Relaxed point defects in NaBiSe2 (P41212)

Each is one defect in a periodic cell, named by the atoms that it adds and removes. Nearby atoms may have rearranged, and its site needn't be the most stable one. Unless it was free, the lattice is the bulk crystal's, which may come from another functional.

One Bi vacancy (Bi15Na16Se32), relaxed in r2SCAN:
63
Lattice="11.9806 0 0 0 11.9806 0 11.9806 11.9806 12.1348" pbc="T T T"
Na 7.428 1.483 0.009
Bi 10.343 4.611 0
Na 7.399 7.422 0.018
Na 1.499 7.514 0.017
Se 10.51 1.38 0.094
Se 4.403 1.49 0.076
Se 10.512 7.354 0.103
Se 4.392 7.564 0.07
Bi 4.633 10.485 0.067
Se 4.459 4.374 2.82
Se 10.556 4.36 2.923
Bi 4.375 7.582 2.91
Se 10.546 10.358 2.941
Bi 4.397 13.684 2.892
Na 7.46 4.453 2.996
Bi 10.354 7.621 3.027
Se 4.527 10.314 2.99
Na 13.533 10.413 3.039
Bi 10.346 13.598 3.033
Se 7.617 7.43 3.149
Se 13.596 7.363 3.147
Na 7.52 10.436 3.062
Se 7.605 13.432 3.141
Se 13.595 13.433 3.118
Na 13.543 4.419 3.15
Na 16.554 16.503 5.785
Se 10.636 7.535 5.975
Se 16.59 7.497 6.006
Bi 13.381 13.302 6
Se 10.651 13.536 5.956
Se 16.591 13.544 6.016
Bi 7.311 7.382 6.095
Bi 13.355 7.468 6.084
Na 10.52 10.533 6.073
Na 16.533 10.512 6.08
Bi 7.312 13.352 6.09
Na 10.494 16.522 6.058
Se 7.546 10.612 6.188
Se 13.543 10.568 6.158
Se 7.525 16.61 6.191
Se 13.564 16.618 6.324
Se 13.429 13.625 9.021
Se 19.423 13.62 9.027
Bi 13.611 16.326 9.032
Se 13.426 19.606 9.03
Se 19.419 19.599 9.034
Bi 19.597 10.36 9.14
Na 10.439 13.529 9.085
Na 16.442 13.492 9.098
Bi 19.646 16.356 9.106
Se 10.365 16.538 9.127
Na 10.435 19.526 9.102
Na 16.438 19.54 9.108
Bi 13.628 10.356 9.152
Se 10.355 10.546 9.202
Se 16.346 10.533 9.237
Se 16.297 16.516 9.466
Se 16.044 16.443 11.873
Se 13.335 22.408 12.04
Na 13.488 13.348 12.113
Se 19.686 16.437 12.088
Se 19.38 22.419 12.063
Bi 22.561 22.602 12.133
